Relaxed structures from a DFT study of Ni substituting for Al at the Σ7 (321)[-111] symmetric tilt grain boundary in CsCl-type NiAl

They can include metastable forms and reference structures, such as a clean host or a free molecule. Learned potentials proposed many of the starting structures, and made any amorphous part.

A periodic cell (Al101Ni103), relaxed in r2SCAN with the first 30 atoms held:
204
Lattice="8.267 -6.1864 0 6.6136 6.1864 0 0 0 26.4882" pbc="T T T"
Ni 4.889 -1.065 0.619
Ni 9.85 -1.065 0.619
Al 2.415 -1.02 0.623
Al 7.375 -1.02 0.623
Al 12.336 -1.02 0.623
Ni 6.543 5.121 0.619
Al 7.396 -4.945 1.087
Al 4.09 1.241 1.087
Al 9.05 1.241 1.087
Ni 1.607 1.285 1.193
Ni 6.567 1.285 1.193
Ni 11.527 1.285 1.193
Al 2.444 1.019 24.663
Al 7.404 1.019 24.663
Al 12.364 1.019 24.663
Ni 3.351 -1.249 24.97
Al 5.839 -1.201 24.968
Ni 8.311 -1.249 24.97
Al 10.8 -1.201 24.968
Ni 13.272 -1.249 24.97
Al 7.493 4.985 24.968
Ni 8.145 -5.233 25.117
Ni 4.839 0.953 25.117
Ni 9.799 0.953 25.117
Ni 6.596 -3.211 26.038
Al 9.125 -3.242 26.006
Al 5.818 2.944 26.006
Al 10.779 2.944 26.006
Ni 3.29 2.975 26.038
Ni 8.25 2.975 26.038
Ni 6.432 -2.783 2.073
Ni 11.392 -2.782 2.073
Al 3.996 -2.745 2.139
Al 8.956 -2.745 2.14
Al 5.649 3.442 2.14
Ni 8.085 3.405 2.071
Al 0.767 -0.502 2.8
Ni 3.263 -0.47 2.777
Al 5.727 -0.503 2.799
Ni 8.223 -0.471 2.778
Al 10.687 -0.503 2.8
Ni 13.184 -0.471 2.78
Ni 8.144 -4.514 3.533
Ni 4.837 1.673 3.531
Ni 9.797 1.673 3.532
Al 2.369 1.672 3.561
Al 7.329 1.672 3.558
Al 12.289 1.671 3.56
Al 7.343 -2.289 4.323
Al 12.303 -2.289 4.324
Al 8.997 3.899 4.322
Ni 4.877 -2.295 4.365
Ni 9.838 -2.296 4.367
Ni 6.532 3.892 4.364
Ni 1.574 -0.082 5.079
Al 4.05 -0.08 5.096
Ni 6.534 -0.082 5.075
Al 9.011 -0.082 5.095
Ni 11.495 -0.084 5.079
Al 13.972 -0.081 5.099
Ni 6.524 -4.06 5.866
Al 9.001 -4.074 5.867
Ni 3.218 2.126 5.867
Al 5.694 2.114 5.864
Ni 8.177 2.128 5.862
Al 10.654 2.113 5.865
Ni 3.244 -1.866 6.613
Ni 8.206 -1.867 6.615
Al 5.717 -1.848 6.639
Al 10.678 -1.849 6.644
Ni 4.898 4.32 6.615
Al 7.37 4.34 6.642
Ni 8.143 -5.84 7.414
Ni 4.836 0.346 7.406
Ni 9.794 0.344 7.402
Al 2.368 0.356 7.358
Al 7.328 0.358 7.353
Al 12.288 0.355 7.357
Al 9.004 2.564 8.149
Ni 4.873 -3.583 8.194
Al 7.354 -3.622 8.156
Ni 9.832 -3.587 8.198
Al 4.045 2.564 8.155
Ni 6.524 2.605 8.193
Ni 6.605 -1.419 8.913
Ni 11.565 -1.423 8.93
Ni 8.261 4.766 8.926
Al 4.086 -1.39 8.973
Al 9.048 -1.389 8.979
Al 5.74 4.797 8.979
Al 5.655 0.735 9.643
Al 10.615 0.736 9.633
Ni 3.121 0.785 9.616
Ni 8.075 0.788 9.609
Ni 13.041 0.787 9.608
Al 8.969 -5.451 9.655
Ni 8.223 -3.148 10.418
Ni 4.913 3.031 10.418
Ni 9.871 3.028 10.408
Al 10.698 -3.072 10.489
Al 5.738 -3.049 10.493
Al 7.39 3.132 10.493
Al 2.518 -1.018 11.438
Al 7.461 -1.011 11.421
Al 12.433 -1.016 11.43
Al 7.382 -4.972 11.734
Al 4.078 1.205 11.748
Al 9.033 1.208 11.732
Ni 11.521 1.249 11.726
Ni 6.561 1.257 11.74
Ni 10.027 -0.956 11.825
Ni 1.612 1.245 11.766
Ni 5.078 -0.947 11.913
Ni 6.725 5.24 11.873
Al 4.096 -2.954 12.754
Ni 6.617 -2.959 12.812
Ni 11.568 -2.968 12.794
Al 9.049 -2.93 12.761
Al 5.739 3.249 12.772
Ni 8.276 3.225 12.809
Ni 8.331 -5.099 13.872
Al 2.584 1.019 13.94
Al 7.497 1.036 13.881
Al 12.455 1.027 13.87
Ni 5.044 1.079 13.881
Ni 9.98 1.065 13.872
Al 10.773 -1.236 14.329
Al 7.457 4.959 14.33
Ni 3.324 -1.309 14.372
Ni 8.29 -1.275 14.437
Ni 13.252 -1.281 14.441
Al 5.787 -1.209 14.372
Ni 6.783 -3.392 15.317
Ni 3.487 2.821 15.315
Ni 8.441 2.806 15.331
Al 9.221 -3.421 15.377
Al 5.895 2.729 15.4
Al 10.873 2.754 15.38
Ni 1.622 0.491 16.026
Ni 4.133 0.491 16.027
Ni 6.639 0.476 16.028
Al 9.132 0.51 16.047
Ni 11.6 0.481 16.023
Al 14.091 0.51 16.042
Ni 5.103 -1.677 16.773
Al 7.552 -1.663 16.801
Ni 10.045 -1.673 16.781
Al 12.509 -1.656 16.804
Al 2.637 -1.584 16.756
Ni 6.744 4.517 16.764
Al 2.598 2.247 17.515
Al 5.873 -3.884 17.562
Ni 8.351 -3.885 17.602
Ni 5.032 2.298 17.603
Al 7.531 2.302 17.56
Ni 9.988 2.325 17.6
Al 0.894 0.085 18.338
Al 5.825 0.097 18.3
Ni 8.32 0.095 18.316
Al 10.809 0.096 18.335
Ni 13.288 0.098 18.319
Ni 3.38 0.096 18.357
Al 4.215 -2.103 19.104
Ni 6.689 -2.112 19.095
Al 9.175 -2.105 19.098
Ni 11.642 -2.131 19.083
Al 5.865 4.076 19.093
Ni 8.349 4.072 19.076
Ni 9.975 -4.307 19.834
Ni 6.662 1.871 19.842
Al 7.5 -4.327 19.876
Al 4.194 1.863 19.886
Al 9.152 1.86 19.875
Ni 11.622 1.877 19.851
Al 12.497 -0.354 20.587
Al 2.579 -0.349 20.59
Ni 5.075 -0.335 20.638
Al 7.538 -0.347 20.587
Ni 10.03 -0.337 20.642
Ni 6.721 5.846 20.641
Al 5.864 -2.555 21.389
Ni 8.347 -2.593 21.428
Al 10.825 -2.556 21.387
Ni 5.042 3.596 21.433
Al 7.519 3.63 21.379
Ni 9.998 3.591 21.436
Ni 6.61 -4.756 22.152
Al 9.132 -4.788 22.203
Ni 3.302 1.43 22.16
Al 5.825 1.4 22.208
Ni 8.263 1.432 22.151
Al 10.784 1.397 22.209
Ni 1.835 -0.781 22.84
Ni 6.793 -0.776 22.841
Ni 11.756 -0.779 22.844
Al 4.257 -0.725 22.875
Al 9.215 -0.726 22.876
Al 5.911 5.464 22.878
Al 7.48 -3.126 23.726
Ni 4.996 -3.03 23.657
Ni 9.956 -3.029 23.656
Al 4.174 3.06 23.727
Al 9.133 3.058 23.728
Ni 6.652 3.16 23.654

A periodic cell (Al101Ni103), relaxed in r2SCAN with the first 30 atoms held:
204
Lattice="8.267 -6.1864 0 6.6136 6.1864 0 0 0 26.4882" pbc="T T T"
Ni 4.889 -1.065 0.619
Ni 9.85 -1.065 0.619
Al 2.415 -1.02 0.623
Al 7.375 -1.02 0.623
Al 12.336 -1.02 0.623
Ni 6.543 5.121 0.619
Al 7.396 -4.945 1.087
Al 4.09 1.241 1.087
Al 9.05 1.241 1.087
Ni 1.607 1.285 1.193
Ni 6.567 1.285 1.193
Ni 11.527 1.285 1.193
Al 2.444 1.019 24.663
Al 7.404 1.019 24.663
Al 12.364 1.019 24.663
Ni 3.351 -1.249 24.97
Al 5.839 -1.201 24.968
Ni 8.311 -1.249 24.97
Al 10.8 -1.201 24.968
Ni 13.272 -1.249 24.97
Al 7.493 4.985 24.968
Ni 8.145 -5.233 25.117
Ni 4.839 0.953 25.117
Ni 9.799 0.953 25.117
Ni 6.596 -3.211 26.038
Al 9.125 -3.242 26.006
Al 5.818 2.944 26.006
Al 10.779 2.944 26.006
Ni 3.29 2.975 26.038
Ni 8.25 2.975 26.038
Ni 6.431 -2.783 2.072
Ni 11.391 -2.782 2.071
Al 3.995 -2.745 2.14
Al 8.955 -2.745 2.139
Al 5.648 3.442 2.139
Ni 8.084 3.404 2.071
Al 0.766 -0.503 2.799
Ni 3.262 -0.47 2.777
Al 5.726 -0.503 2.799
Ni 8.223 -0.471 2.777
Al 10.686 -0.503 2.8
Ni 13.183 -0.47 2.778
Ni 8.143 -4.514 3.531
Ni 4.836 1.673 3.53
Ni 9.796 1.673 3.531
Al 2.367 1.672 3.559
Al 7.327 1.672 3.559
Al 12.287 1.672 3.56
Al 7.34 -2.289 4.322
Al 12.3 -2.288 4.321
Al 8.993 3.898 4.322
Ni 4.874 -2.295 4.366
Ni 9.835 -2.296 4.365
Ni 6.528 3.892 4.364
Ni 1.57 -0.081 5.075
Al 4.047 -0.08 5.095
Ni 6.53 -0.083 5.076
Al 9.007 -0.081 5.096
Ni 11.49 -0.082 5.078
Al 13.967 -0.08 5.097
Ni 6.521 -4.059 5.866
Al 8.997 -4.072 5.866
Ni 3.214 2.128 5.862
Al 5.69 2.114 5.863
Ni 8.173 2.127 5.863
Al 10.651 2.114 5.866
Ni 3.24 -1.865 6.613
Ni 8.2 -1.867 6.614
Al 5.713 -1.848 6.641
Al 10.673 -1.849 6.641
Ni 4.893 4.32 6.614
Al 7.366 4.339 6.637
Ni 8.138 -5.841 7.409
Ni 4.829 0.346 7.405
Ni 9.79 0.344 7.405
Al 2.363 0.359 7.352
Al 7.323 0.356 7.352
Al 12.284 0.357 7.355
Ni 4.869 -3.583 8.198
Al 7.349 -3.623 8.154
Ni 9.829 -3.583 8.199
Al 4.041 2.565 8.152
Ni 6.522 2.602 8.192
Al 9.003 2.563 8.15
Ni 6.603 -1.421 8.922
Ni 11.564 -1.423 8.92
Ni 8.258 4.763 8.909
Al 4.082 -1.389 8.974
Al 9.041 -1.391 8.973
Al 5.735 4.796 8.973
Al 8.96 -5.456 9.643
Al 5.65 0.735 9.638
Al 10.612 0.731 9.639
Ni 3.114 0.79 9.607
Ni 8.072 0.788 9.603
Ni 13.035 0.786 9.61
Ni 8.217 -3.157 10.417
Ni 4.91 3.032 10.414
Ni 9.869 3.032 10.412
Al 5.735 -3.05 10.494
Al 10.693 -3.046 10.5
Al 7.386 3.139 10.49
Al 2.501 -1.012 11.419
Al 7.475 -1.014 11.434
Al 12.429 -1.015 11.442
Al 7.38 -4.979 11.738
Al 4.068 1.207 11.736
Al 9.029 1.206 11.728
Ni 1.598 1.254 11.737
Ni 6.558 1.256 11.729
Ni 11.517 1.26 11.73
Ni 5.076 -0.943 11.892
Ni 10.037 -0.94 11.935
Ni 6.72 5.24 11.921
Ni 6.616 -2.968 12.808
Ni 11.58 -2.967 12.811
Al 4.089 -2.932 12.763
Al 9.05 -2.944 12.77
Al 5.749 3.236 12.768
Ni 8.276 3.219 12.8
Ni 8.317 -5.116 13.891
Al 2.532 1.047 13.887
Al 7.483 1.045 13.876
Al 12.446 1.035 13.871
Ni 5.017 1.093 13.883
Ni 9.972 1.081 13.869
Al 5.822 -1.229 14.344
Al 7.478 4.954 14.344
Ni 3.346 -1.277 14.442
Ni 8.299 -1.275 14.422
Ni 13.255 -1.273 14.371
Al 10.79 -1.238 14.371
Ni 6.787 -3.419 15.334
Ni 3.456 2.8 15.346
Ni 8.43 2.79 15.325
Al 9.214 -3.432 15.392
Al 5.863 2.81 15.428
Al 10.873 2.751 15.388
Ni 1.68 0.488 16.036
Al 4.181 0.508 16.047
Ni 6.644 0.498 16.024
Al 9.139 0.505 16.04
Ni 11.594 0.487 16.012
Al 14.06 0.424 16.061
Al 2.602 -1.666 16.807
Ni 5.089 -1.668 16.775
Al 7.561 -1.662 16.794
Ni 10.068 -1.665 16.767
Ni 12.569 -1.638 16.801
Ni 6.801 4.512 16.789
Al 5.88 -3.892 17.567
Ni 8.341 -3.904 17.603
Al 2.591 2.324 17.564
Ni 5.034 2.272 17.628
Al 7.537 2.285 17.569
Ni 10.006 2.282 17.613
Al 0.916 0.092 18.345
Ni 3.386 0.097 18.323
Al 5.873 0.089 18.338
Ni 8.366 0.081 18.318
Al 10.869 0.055 18.313
Ni 13.323 0.127 18.367
Al 5.846 4.092 19.043
Al 4.219 -2.107 19.104
Ni 6.698 -2.113 19.097
Al 9.182 -2.113 19.099
Ni 11.662 -2.128 19.092
Ni 8.344 4.064 19.102
Al 7.506 -4.324 19.888
Ni 9.979 -4.31 19.851
Al 4.195 1.851 19.892
Ni 6.661 1.887 19.854
Al 9.157 1.852 19.878
Ni 11.625 1.869 19.851
Al 2.585 -0.351 20.594
Al 12.503 -0.352 20.601
Ni 5.082 -0.342 20.646
Al 7.547 -0.347 20.589
Ni 10.038 -0.337 20.633
Ni 6.724 5.841 20.637
Al 5.868 -2.559 21.39
Ni 8.351 -2.594 21.434
Al 10.833 -2.554 21.38
Ni 5.046 3.595 21.418
Al 7.517 3.632 21.386
Ni 10.001 3.588 21.428
Ni 6.612 -4.757 22.162
Al 9.132 -4.792 22.209
Ni 3.302 1.427 22.163
Al 5.824 1.397 22.213
Ni 8.262 1.432 22.152
Al 10.786 1.396 22.211
Ni 1.833 -0.782 22.843
Ni 6.797 -0.781 22.842
Ni 11.754 -0.781 22.846
Al 4.256 -0.728 22.877
Al 9.219 -0.724 22.874
Al 5.91 5.458 22.876
Al 7.482 -3.127 23.729
Ni 4.996 -3.029 23.657
Ni 9.959 -3.027 23.652
Al 4.176 3.063 23.724
Al 9.134 3.059 23.727
Ni 6.65 3.16 23.654

A periodic cell (Al101Ni103), relaxed in r2SCAN with the first 30 atoms held:
204
Lattice="8.267 -6.1864 0 6.6136 6.1864 0 0 0 26.4882" pbc="T T T"
Ni 4.889 -1.065 0.619
Ni 9.85 -1.065 0.619
Al 2.415 -1.02 0.623
Al 7.375 -1.02 0.623
Al 12.336 -1.02 0.623
Ni 6.543 5.121 0.619
Al 7.396 -4.945 1.087
Al 4.09 1.241 1.087
Al 9.05 1.241 1.087
Ni 1.607 1.285 1.193
Ni 6.567 1.285 1.193
Ni 11.527 1.285 1.193
Al 2.444 1.019 24.663
Al 7.404 1.019 24.663
Al 12.364 1.019 24.663
Ni 3.351 -1.249 24.97
Al 5.839 -1.201 24.968
Ni 8.311 -1.249 24.97
Al 10.8 -1.201 24.968
Ni 13.272 -1.249 24.97
Al 7.493 4.985 24.968
Ni 8.145 -5.233 25.117
Ni 4.839 0.953 25.117
Ni 9.799 0.953 25.117
Ni 6.596 -3.211 26.038
Al 9.125 -3.242 26.006
Al 5.818 2.944 26.006
Al 10.779 2.944 26.006
Ni 3.29 2.975 26.038
Ni 8.25 2.975 26.038
Ni 6.43 -2.781 2.071
Ni 11.393 -2.781 2.077
Al 3.993 -2.744 2.138
Al 8.956 -2.743 2.141
Al 5.649 3.444 2.145
Ni 8.086 3.405 2.071
Al 0.764 -0.501 2.802
Ni 3.261 -0.47 2.777
Al 5.725 -0.497 2.798
Ni 8.221 -0.467 2.777
Al 10.684 -0.503 2.8
Ni 13.18 -0.472 2.78
Ni 8.139 -4.51 3.533
Ni 4.832 1.678 3.533
Ni 9.792 1.676 3.527
Al 2.363 1.673 3.562
Al 7.325 1.677 3.563
Al 12.285 1.674 3.557
Al 7.34 -2.281 4.32
Al 12.303 -2.283 4.338
Al 8.992 3.901 4.325
Ni 4.875 -2.288 4.356
Ni 9.835 -2.293 4.372
Ni 6.53 3.898 4.375
Ni 1.561 -0.082 5.085
Al 4.04 -0.078 5.095
Ni 6.522 -0.075 5.078
Al 9.002 -0.074 5.095
Ni 11.484 -0.077 5.073
Al 13.961 -0.078 5.099
Al 8.992 -4.072 5.873
Ni 6.516 -4.05 5.852
Ni 3.204 2.129 5.863
Al 5.683 2.126 5.868
Ni 8.167 2.138 5.872
Al 10.645 2.121 5.861
Ni 3.237 -1.864 6.617
Ni 8.198 -1.861 6.615
Al 5.708 -1.846 6.638
Al 10.672 -1.84 6.647
Ni 4.901 4.339 6.655
Al 7.364 4.347 6.663
Al 12.273 0.371 7.339
Ni 8.123 -5.855 7.415
Ni 4.822 0.345 7.396
Al 2.355 0.359 7.359
Al 7.314 0.367 7.35
Ni 9.775 0.355 7.402
Al 7.346 -3.615 8.145
Al 4.035 2.572 8.135
Ni 4.862 -3.578 8.196
Ni 9.83 -3.572 8.21
Ni 6.514 2.625 8.203
Al 8.996 2.577 8.156
Ni 6.603 -1.412 8.914
Ni 11.557 -1.4 8.91
Al 4.078 -1.383 8.971
Al 9.038 -1.393 8.978
Ni 8.244 4.789 8.969
Al 5.715 4.832 9.113
Al 8.965 -5.424 9.629
Al 5.658 0.727 9.636
Al 10.613 0.714 9.639
Ni 3.127 0.816 9.599
Ni 8.076 0.788 9.599
Ni 13.014 0.83 9.567
Ni 8.211 -3.179 10.42
Ni 4.901 2.956 10.368
Ni 9.877 3.022 10.404
Al 5.74 -3.044 10.492
Al 10.737 -2.989 10.515
Al 7.398 3.115 10.49
Al 2.58 -1.017 11.44
Al 7.492 -1.017 11.424
Ni 12.546 -1.009 11.383
Al 7.34 -5.091 11.701
Al 4.082 1.205 11.732
Al 9.034 1.198 11.725
Ni 1.615 1.275 11.715
Ni 6.558 1.265 11.739
Ni 11.514 1.257 11.71
Ni 6.862 5.241 11.785
Ni 5.101 -0.944 11.921
Ni 10.107 -0.932 11.856
Al 9.065 -2.923 12.744
Al 5.703 3.356 12.672
Al 4.11 -2.955 12.754
Ni 6.652 -3.002 12.786
Ni 11.577 -2.983 12.816
Ni 8.28 3.206 12.801
Ni 8.321 -5.1 13.843
Al 12.446 0.987 13.841
Al 2.533 1.033 13.859
Al 7.496 1.022 13.865
Ni 5.026 1.081 13.862
Ni 9.98 1.068 13.862
Al 5.829 -1.244 14.33
Al 10.781 -1.236 14.326
Al 7.468 4.962 14.301
Ni 3.345 -1.289 14.418
Ni 8.305 -1.285 14.443
Ni 13.244 -1.285 14.446
Ni 6.777 -3.413 15.307
Ni 3.473 2.778 15.328
Al 5.915 2.762 15.341
Ni 8.437 2.789 15.311
Al 9.217 -3.434 15.371
Al 10.874 2.745 15.375
Ni 1.687 0.479 16.009
Al 4.184 0.502 16.031
Ni 6.646 0.482 16.016
Al 9.143 0.505 16.039
Ni 11.608 0.48 16.019
Al 14.102 0.504 16.026
Al 2.582 -1.665 16.79
Ni 5.076 -1.672 16.764
Al 7.539 -1.669 16.794
Ni 10.036 -1.672 16.767
Al 12.503 -1.667 16.799
Ni 6.73 4.519 16.752
Al 5.873 -3.894 17.56
Ni 8.338 -3.889 17.6
Al 2.566 2.29 17.562
Ni 5.038 2.299 17.593
Al 7.524 2.296 17.553
Ni 9.992 2.3 17.601
Al 0.9 0.083 18.327
Ni 3.377 0.085 18.311
Al 5.859 0.085 18.331
Ni 8.333 0.089 18.311
Al 10.819 0.085 18.333
Ni 13.3 0.089 18.311
Al 4.216 -2.109 19.1
Ni 6.692 -2.122 19.097
Al 9.175 -2.108 19.1
Ni 11.652 -2.122 19.097
Al 5.871 4.078 19.094
Ni 8.348 4.063 19.097
Ni 9.971 -4.315 19.848
Ni 6.666 1.874 19.846
Ni 11.625 1.872 19.85
Al 7.501 -4.333 19.877
Al 4.195 1.853 19.872
Al 9.154 1.853 19.876
Al 2.584 -0.352 20.587
Al 7.543 -0.352 20.589
Al 12.505 -0.352 20.588
Ni 5.077 -0.341 20.641
Ni 10.037 -0.341 20.643
Ni 6.731 5.845 20.639
Al 5.866 -2.558 21.389
Ni 8.348 -2.597 21.433
Al 10.826 -2.559 21.388
Ni 5.041 3.589 21.428
Al 7.519 3.628 21.387
Ni 10.001 3.589 21.433
Ni 6.612 -4.759 22.153
Al 9.133 -4.792 22.209
Ni 3.306 1.427 22.152
Al 5.826 1.396 22.208
Ni 8.266 1.428 22.152
Al 10.786 1.395 22.211
Ni 1.835 -0.782 22.841
Ni 6.796 -0.781 22.842
Ni 11.757 -0.782 22.842
Al 4.257 -0.727 22.876
Al 9.218 -0.727 22.877
Al 5.911 5.458 22.875
Al 7.48 -3.129 23.728
Ni 4.996 -3.029 23.656
Ni 9.956 -3.03 23.656
Al 4.174 3.058 23.727
Al 9.134 3.058 23.728
Ni 6.65 3.157 23.655

A slab (Al101Ni103), relaxed in r2SCAN with the first 30 atoms held:
204
Lattice="8.267 -6.1864 0 6.6136 6.1864 0 0 0 38.38" pbc="T T F"
Al 2.469 1.008 17.353
Al 7.429 1.008 17.353
Al 12.389 1.008 17.353
Ni 3.372 -1.266 17.664
Ni 8.333 -1.266 17.664
Ni 13.293 -1.266 17.664
Al 5.861 -1.213 17.665
Al 10.822 -1.213 17.665
Al 7.515 4.973 17.665
Ni 8.164 -5.253 17.869
Ni 4.858 0.933 17.869
Ni 9.818 0.933 17.869
Al 9.157 -3.253 18.703
Ni 6.627 -3.219 18.742
Al 5.85 2.933 18.703
Al 10.81 2.933 18.703
Ni 3.32 2.967 18.742
Ni 8.281 2.967 18.742
Ni 4.914 -1.077 19.807
Ni 9.875 -1.077 19.807
Al 2.439 -1.022 19.806
Al 7.399 -1.022 19.806
Al 12.36 -1.022 19.806
Ni 6.568 5.109 19.807
Al 7.417 -4.951 20.29
Al 4.11 1.235 20.29
Al 9.071 1.235 20.29
Ni 1.628 1.28 20.394
Ni 6.588 1.28 20.394
Ni 11.548 1.28 20.394
Al 7.512 0.913 6.503
Al 12.462 0.93 6.492
Al 2.48 1.101 6.592
Ni 8.263 -5.23 6.695
Ni 9.96 0.836 6.656
Ni 4.965 0.897 6.658
Al 5.87 -1.259 7.103
Al 7.513 4.97 7.125
Al 10.776 -1.368 7.151
Ni 8.333 -1.228 7.31
Ni 13.3 -1.179 7.326
Ni 3.373 -1.141 7.299
Al 5.909 2.769 7.823
Al 10.852 2.772 7.798
Ni 6.771 -3.415 7.907
Ni 9.282 -3.414 7.88
Ni 8.4 2.776 7.922
Ni 3.509 2.791 7.984
Ni 1.704 0.517 8.817
Al 4.209 0.536 8.8
Ni 6.679 0.536 8.781
Al 9.156 0.524 8.784
Ni 11.626 0.534 8.766
Al 14.131 0.551 8.8
Al 2.575 -1.68 9.483
Ni 5.063 -1.7 9.465
Al 7.555 -1.707 9.474
Ni 10.028 -1.677 9.522
Al 12.503 -1.665 9.513
Ni 6.72 4.485 9.484
Al 5.896 -3.879 10.21
Ni 8.4 -3.881 10.249
Al 2.573 2.317 10.202
Al 7.552 2.303 10.225
Ni 10.049 2.309 10.235
Ni 5.087 2.309 10.256
Ni 3.379 0.087 11.031
Al 5.867 0.076 11.031
Ni 8.341 0.077 11.03
Al 10.827 0.086 11.037
Ni 13.306 0.097 11.035
Al 0.903 0.074 11.052
Al 4.228 -2.113 11.79
Ni 6.706 -2.135 11.76
Al 9.186 -2.113 11.81
Ni 11.662 -2.134 11.784
Ni 8.36 4.048 11.774
Al 5.881 4.075 11.802
Al 7.535 -4.324 12.544
Ni 10.007 -4.316 12.534
Al 4.221 1.856 12.548
Ni 6.694 1.868 12.533
Al 9.182 1.853 12.546
Ni 11.657 1.872 12.529
Al 2.588 -0.362 13.291
Al 7.546 -0.362 13.289
Al 12.509 -0.357 13.29
Ni 5.072 -0.335 13.332
Ni 10.037 -0.332 13.343
Ni 6.728 5.853 13.346
Al 5.883 -2.555 14.071
Ni 8.361 -2.601 14.131
Al 10.841 -2.557 14.083
Ni 5.052 3.587 14.122
Al 7.536 3.628 14.077
Ni 10.016 3.582 14.116
Ni 6.636 -4.756 14.827
Ni 3.327 1.429 14.83
Ni 8.288 1.427 14.832
Al 9.158 -4.794 14.893
Al 5.849 1.391 14.891
Al 10.811 1.394 14.894
Ni 1.853 -0.789 15.541
Ni 6.813 -0.788 15.542
Ni 11.775 -0.785 15.542
Al 4.275 -0.73 15.572
Al 9.236 -0.727 15.577
Al 5.928 5.459 15.577
Ni 5.028 -3.037 16.342
Ni 9.984 -3.04 16.348
Ni 6.679 3.147 16.345
Al 7.507 -3.149 16.428
Al 4.201 3.038 16.426
Al 9.162 3.039 16.425
Al 4.009 -2.751 21.327
Ni 6.446 -2.78 21.26
Al 8.969 -2.751 21.327
Ni 11.406 -2.78 21.26
Al 5.662 3.436 21.327
Ni 8.1 3.406 21.26
Al 0.785 -0.503 21.992
Ni 3.282 -0.479 21.967
Al 5.746 -0.503 21.992
Ni 8.241 -0.479 21.967
Al 10.706 -0.503 21.992
Ni 13.202 -0.48 21.968
Ni 8.153 -4.516 22.727
Ni 4.847 1.671 22.727
Ni 9.807 1.671 22.727
Al 2.382 1.668 22.752
Al 7.342 1.668 22.752
Al 12.302 1.668 22.752
Ni 4.891 -2.287 23.544
Al 7.354 -2.288 23.515
Ni 9.851 -2.287 23.544
Al 12.314 -2.288 23.515
Ni 6.545 3.9 23.544
Al 9.008 3.898 23.516
Ni 1.59 -0.088 24.286
Al 4.061 -0.08 24.293
Ni 6.55 -0.088 24.286
Al 9.021 -0.08 24.293
Ni 11.511 -0.088 24.286
Al 13.982 -0.08 24.293
Al 9 -4.068 25.035
Al 5.694 2.118 25.035
Al 10.654 2.118 25.035
Ni 6.523 -4.063 25.052
Ni 3.216 2.123 25.052
Ni 8.177 2.123 25.052
Ni 3.232 -1.85 25.814
Al 5.712 -1.847 25.832
Ni 8.192 -1.85 25.814
Al 10.672 -1.847 25.832
Ni 4.885 4.337 25.814
Al 7.366 4.34 25.832
Ni 8.176 -5.825 26.602
Al 2.396 0.36 26.588
Ni 4.87 0.361 26.602
Al 7.356 0.36 26.588
Ni 9.83 0.361 26.602
Al 12.317 0.36 26.588
Ni 4.846 -3.622 27.324
Al 7.337 -3.621 27.339
Ni 9.806 -3.622 27.324
Al 4.03 2.565 27.339
Ni 6.499 2.564 27.324
Al 8.99 2.565 27.339
Al 4.062 -1.402 28.136
Ni 6.554 -1.398 28.135
Al 9.022 -1.402 28.136
Ni 11.514 -1.398 28.135
Al 5.715 4.785 28.136
Ni 8.208 4.789 28.135
Al 9.005 -5.382 28.884
Ni 3.229 0.772 28.905
Al 5.698 0.804 28.884
Ni 8.189 0.772 28.905
Al 10.658 0.804 28.884
Ni 13.149 0.772 28.905
Al 5.678 -3.171 29.576
Ni 8.151 -3.157 29.598
Al 10.638 -3.171 29.576
Ni 4.844 3.03 29.598
Al 7.331 3.015 29.576
Ni 9.804 3.03 29.598
Ni 4.91 -0.94 30.438
Ni 9.87 -0.94 30.438
Ni 6.564 5.247 30.438
Al 2.4 -0.944 30.556
Al 7.36 -0.944 30.556
Al 12.32 -0.944 30.556
Ni 1.573 1.298 31.058
Ni 6.533 1.298 31.058
Ni 11.494 1.298 31.058
Al 7.366 -4.971 31.259
Al 4.059 1.216 31.259
Al 9.019 1.216 31.259
Ni 6.456 -2.831 31.721
Ni 11.416 -2.831 31.721
Ni 8.11 3.355 31.721
Al 4.022 -2.768 31.887
Al 8.982 -2.768 31.887
Al 5.675 3.419 31.886
